Relaxed structures from a DFT study of SiH2SiH2 adsorbed on Ru/Si-terminated CsCl-type RuSi(110)

They can include metastable forms and reference structures, such as a clean host or a free molecule. Learned potentials proposed many of the starting structures, and made any amorphous part.

A slab (H4Ru32Si34), relaxed in rev-vdW-DF2 with the first 32 atoms held:
70
Lattice="10.1525 0 0 -3.3842 9.5719 0 0 0 22.5" pbc="T T F"
Ru 0.846 1.196 6
Si 3.384 1.196 6
Ru 5.922 1.196 6
Si 8.46 1.196 6
Si 0 3.59 6
Ru 2.538 3.59 6
Si 5.076 3.59 6
Ru 7.614 3.59 6
Ru -0.846 5.982 6
Si 1.692 5.982 6
Ru 4.23 5.982 6
Si 6.768 5.982 6
Si -1.692 8.375 6
Ru 0.846 8.375 6
Si 3.384 8.375 6
Ru 5.922 8.375 6
Si 0 0 8.072
Ru 2.538 0 8.072
Si 5.076 0 8.072
Ru 7.614 0 8.072
Ru -0.846 2.393 8.072
Si 1.692 2.393 8.072
Ru 4.23 2.393 8.072
Si 6.768 2.393 8.072
Si -1.692 4.786 8.072
Ru 0.846 4.786 8.072
Si 3.384 4.786 8.072
Ru 5.922 4.786 8.072
Ru -2.538 7.179 8.072
Si 0 7.179 8.072
Ru 2.538 7.179 8.072
Si 5.076 7.179 8.072
Ru 0.831 1.234 10.11
Ru 5.944 1.176 10.121
Ru 2.54 3.588 10.086
Ru 7.655 3.567 10.133
Ru -0.887 6.005 10.133
Ru 4.229 5.984 10.086
Ru 5.938 8.338 10.11
Ru 0.824 8.396 10.121
Si 3.408 1.216 10.168
Si 8.431 1.209 10.187
Si 0.011 3.621 10.192
Si 5.073 3.586 10.176
Si 1.695 5.986 10.177
Si 6.758 5.951 10.193
Si -1.663 8.363 10.187
Si 3.361 8.355 10.168
Si 0 0 11.977
Ru 4.222 2.379 12.126
Ru 0.881 4.803 12.126
Ru 5.887 4.768 12.126
Ru 2.546 7.193 12.126
Ru 7.681 0.013 12.204
Si 1.705 2.409 12.242
Si 5.064 7.162 12.242
Ru -0.913 9.558 12.204
Si 5.076 0 12.328
Si 6.729 2.384 12.289
Ru 9.281 2.405 12.265
Si -1.692 4.786 12.272
Si 3.384 4.786 12.305
Ru -2.514 7.167 12.266
Si 0.04 7.188 12.289
H -0.602 2.219 13.997
H 7.373 7.353 13.998
Si 9.049 0.587 14.159
Si -2.28 8.985 14.159
H 8.472 0.81 15.528
H -1.7 8.763 15.526

A slab (H4Ru32Si34), relaxed in rev-vdW-DF2 with the first 32 atoms held:
70
Lattice="10.1525 0 0 -3.3842 9.5719 0 0 0 22.5" pbc="T T F"
Ru 0.846 1.196 6
Si 3.384 1.196 6
Ru 5.922 1.196 6
Si 8.46 1.196 6
Si 0 3.59 6
Ru 2.538 3.59 6
Si 5.076 3.59 6
Ru 7.614 3.59 6
Ru -0.846 5.982 6
Si 1.692 5.982 6
Ru 4.23 5.982 6
Si 6.768 5.982 6
Si -1.692 8.375 6
Ru 0.846 8.375 6
Si 3.384 8.375 6
Ru 5.922 8.375 6
Si 0 0 8.072
Ru 2.538 0 8.072
Si 5.076 0 8.072
Ru 7.614 0 8.072
Ru -0.846 2.393 8.072
Si 1.692 2.393 8.072
Ru 4.23 2.393 8.072
Si 6.768 2.393 8.072
Si -1.692 4.786 8.072
Ru 0.846 4.786 8.072
Si 3.384 4.786 8.072
Ru 5.922 4.786 8.072
Ru -2.538 7.179 8.072
Si 0 7.179 8.072
Ru 2.538 7.179 8.072
Si 5.076 7.179 8.072
Ru 0.812 1.228 10.127
Ru 5.902 1.202 10.128
Ru 2.557 3.573 10.12
Ru 7.627 3.582 10.149
Ru -0.849 5.976 10.079
Ru 4.257 5.965 10.117
Si 3.37 8.342 10.149
Ru 0.849 8.376 10.076
Ru 5.909 8.38 10.106
Si 3.366 1.185 10.189
Si 8.478 1.167 10.19
Si 0.019 3.606 10.184
Si 5.051 3.606 10.189
Si 1.687 5.987 10.175
Si 6.772 6.003 10.193
Si -1.689 8.374 10.164
Si 6.734 2.393 12.068
Ru 0.836 4.816 12.124
Ru -2.506 7.192 12.121
Ru 2.54 7.199 12.114
Ru -0.837 9.54 12.116
Si 5.068 0.003 12.235
Ru 7.639 0.008 12.184
Ru 4.186 2.441 12.241
Si -1.685 4.822 12.199
Ru 5.88 4.81 12.241
Ru -0.812 2.359 12.269
Si 1.688 2.38 12.274
Si 3.343 4.829 12.257
Si 0.015 7.185 12.318
Si 5.095 7.208 12.307
Si -3.356 9.535 12.284
H 4.283 2.478 14.025
H 9.145 2.559 13.985
H 5.858 4.712 14.027
Si 7.795 1.468 14.087
Si 5.851 3.045 14.232
H 8.134 1.134 15.508

A slab (H4Ru32Si34), relaxed in rev-vdW-DF2 with the first 32 atoms held:
70
Lattice="10.1525 0 0 -3.3842 9.5719 0 0 0 22.5" pbc="T T F"
Ru 0.846 1.196 6
Si 3.384 1.196 6
Ru 5.922 1.196 6
Si 8.46 1.196 6
Si 0 3.59 6
Ru 2.538 3.59 6
Si 5.076 3.59 6
Ru 7.614 3.59 6
Ru -0.846 5.982 6
Si 1.692 5.982 6
Ru 4.23 5.982 6
Si 6.768 5.982 6
Si -1.692 8.375 6
Ru 0.846 8.375 6
Si 3.384 8.375 6
Ru 5.922 8.375 6
Si 0 0 8.072
Ru 2.538 0 8.072
Si 5.076 0 8.072
Ru 7.614 0 8.072
Ru -0.846 2.393 8.072
Si 1.692 2.393 8.072
Ru 4.23 2.393 8.072
Si 6.768 2.393 8.072
Si -1.692 4.786 8.072
Ru 0.846 4.786 8.072
Si 3.384 4.786 8.072
Ru 5.922 4.786 8.072
Ru -2.538 7.179 8.072
Si 0 7.179 8.072
Ru 2.538 7.179 8.072
Si 5.076 7.179 8.072
Ru 5.922 1.197 10.104
Si 0.013 3.609 10.149
Ru 2.542 3.587 10.07
Ru 7.652 3.566 10.087
Ru -0.834 5.974 10.077
Si 1.678 5.963 10.149
Ru 0.881 8.348 10.087
Ru 0.789 1.21 10.152
Si 3.386 1.206 10.157
Si 8.441 1.204 10.187
Si 5.068 3.585 10.157
Ru 4.199 6.032 10.152
Si 6.793 5.96 10.154
Si -1.662 8.36 10.154
Si 3.371 8.391 10.187
Ru 5.877 8.407 10.239
Ru 2.596 0.003 12.082
Ru 4.173 2.433 12.128
Ru 5.94 4.73 12.082
Ru 0.883 4.759 12.098
Ru -2.428 7.101 12.12
Si 1.667 2.368 12.222
Ru 9.226 2.472 12.236
Si 3.4 4.818 12.221
Ru 2.437 7.228 12.236
Si 5.001 0.086 12.289
Ru 7.402 0.15 12.295
Si 6.662 2.436 12.289
Si 8.448 4.759 12.252
Si 5.279 7.014 12.263
Si 0.021 7.199 12.252
Si -3.161 9.435 12.263
Si 9 0.777 13.912
H -0.879 2.546 13.941
H 2.383 7.159 13.941
Si 3.96 8.005 13.912
H 9.291 0.624 15.365
H 4.202 7.781 15.366

A slab (H4Ru32Si34), relaxed in rev-vdW-DF2 with the first 32 atoms held:
70
Lattice="10.1525 0 0 -3.3842 9.5719 0 0 0 22.5" pbc="T T F"
Ru 0.846 1.196 6
Si 3.384 1.196 6
Ru 5.922 1.196 6
Si 8.46 1.196 6
Si 0 3.59 6
Ru 2.538 3.59 6
Si 5.076 3.59 6
Ru 7.614 3.59 6
Ru -0.846 5.982 6
Si 1.692 5.982 6
Ru 4.23 5.982 6
Si 6.768 5.982 6
Si -1.692 8.375 6
Ru 0.846 8.375 6
Si 3.384 8.375 6
Ru 5.922 8.375 6
Si 0 0 8.072
Ru 2.538 0 8.072
Si 5.076 0 8.072
Ru 7.614 0 8.072
Ru -0.846 2.393 8.072
Si 1.692 2.393 8.072
Ru 4.23 2.393 8.072
Si 6.768 2.393 8.072
Si -1.692 4.786 8.072
Ru 0.846 4.786 8.072
Si 3.384 4.786 8.072
Ru 5.922 4.786 8.072
Ru -2.538 7.179 8.072
Si 0 7.179 8.072
Ru 2.538 7.179 8.072
Si 5.076 7.179 8.072
Ru 0.871 1.165 10.121
Ru 5.935 1.205 10.089
Ru 2.521 3.59 10.086
Ru 7.62 3.591 10.083
Ru -0.848 5.988 10.089
Ru 4.196 6.001 10.111
Ru 0.876 8.351 10.133
Ru 5.903 8.391 10.132
Si 3.366 1.219 10.181
Si 8.469 1.209 10.162
Si -0.011 3.574 10.177
Si 5.08 3.609 10.168
Si 1.674 5.947 10.18
Si 6.77 5.981 10.184
Si -1.705 8.363 10.196
Si 3.402 8.374 10.2
Si 5.041 0.102 12.097
Ru 9.282 2.345 12.117
Ru 4.228 2.459 12.102
Ru 0.8 4.749 12.125
Ru 5.935 4.777 12.122
Ru -2.525 7.172 12.137
Ru 2.601 0.007 12.217
Ru 2.576 7.109 12.245
Si 0.005 7.157 12.199
Ru 4.135 9.542 12.222
Si 1.683 2.369 12.268
Si 6.766 2.398 12.319
Si 8.431 4.747 12.29
Si 3.384 4.783 12.293
Si 5.118 7.158 12.253
Si 6.764 9.554 12.334
H 2.445 7.112 13.973
Si 2.796 8.795 14.148
Si 0.453 9.519 14.414
H 3.824 1.229 15.19
H -0.057 8.421 15.308
H 3.449 8.596 15.485

A slab (H4Ru32Si34), relaxed in rev-vdW-DF2 with the first 32 atoms held:
70
Lattice="10.1525 0 0 -3.3842 9.5719 0 0 0 22.5" pbc="T T F"
Ru 0.846 1.196 6
Si 3.384 1.196 6
Ru 5.922 1.196 6
Si 8.46 1.196 6
Si 0 3.59 6
Ru 2.538 3.59 6
Si 5.076 3.59 6
Ru 7.614 3.59 6
Ru -0.846 5.982 6
Si 1.692 5.982 6
Ru 4.23 5.982 6
Si 6.768 5.982 6
Si -1.692 8.375 6
Ru 0.846 8.375 6
Si 3.384 8.375 6
Ru 5.922 8.375 6
Si 0 0 8.072
Ru 2.538 0 8.072
Si 5.076 0 8.072
Ru 7.614 0 8.072
Ru -0.846 2.393 8.072
Si 1.692 2.393 8.072
Ru 4.23 2.393 8.072
Si 6.768 2.393 8.072
Si -1.692 4.786 8.072
Ru 0.846 4.786 8.072
Si 3.384 4.786 8.072
Ru 5.922 4.786 8.072
Ru -2.538 7.179 8.072
Si 0 7.179 8.072
Ru 2.538 7.179 8.072
Si 5.076 7.179 8.072
Ru 0.811 1.221 10.128
Ru 5.935 1.188 10.101
Ru 2.524 3.6 10.102
Ru 7.652 3.563 10.13
Ru -0.833 5.974 10.101
Ru 4.229 5.984 10.086
Ru 0.848 8.374 10.086
Ru 5.908 8.385 10.102
Si 3.394 1.188 10.181
Si 8.446 1.176 10.187
Si 0.014 3.61 10.187
Si 5.066 3.598 10.181
Si 1.71 6.008 10.162
Si 6.757 5.989 10.181
Si -1.681 8.369 10.181
Si 3.366 8.35 10.162
Ru 4.229 2.394 12.119
Ru 5.894 4.806 12.129
Ru -2.539 7.18 12.119
Ru 2.539 7.178 12.12
Ru -0.815 9.55 12.129
Ru 7.636 0.036 12.192
Si 1.734 2.357 12.222
Si 6.727 2.429 12.222
Ru 0.819 4.754 12.192
Si 8.413 4.813 12.222
Si -3.336 9.545 12.222
Si 5.103 0.019 12.316
Ru -0.84 2.389 12.301
Si 3.356 4.766 12.317
Si -0.009 7.147 12.317
Si 5.086 7.212 12.317
Si 8.44 1.168 14.238
Si 0.019 3.619 14.238
H 9.384 0.431 15.144
H 7.434 1.819 15.143
H 1.028 2.976 15.145
H -0.93 4.351 15.142
